Relaxed crystal structures

PbMnO2 (Pnma), relaxed in r2SCAN+U:
{"group": "Pnma", "cell": {"a": 6.281, "b": 3.468, "c": 12.829}, "sites": [["Pb", "4c", 0.2525, 0.25, 0.0706], ["Mn", "4c", 0.6316, 0.75, 0.1779], ["O", "4c", 0.6093, 0.25, 0.088], ["O", "4c", 0.3009, 0.75, 0.1906]]}

PbMn2O3 (C2/c), relaxed in r2SCAN+U:
{"group": "C2/c", "cell": {"a": 5.648, "b": 10.212, "c": 14.485, "beta": 94.58}, "sites": [["Pb", "8f", 0.2486, 0.0937, 0.4248], ["Mn", "8f", 0.7122, 0.2496, 0.3216], ["Mn", "8f", 0.7127, 0.9381, 0.321], ["O", "8f", 0.8725, 0.0938, 0.3772], ["O", "8f", 0.3453, 0.2523, 0.3261], ["O", "8f", 0.3452, 0.9359, 0.3267]]}
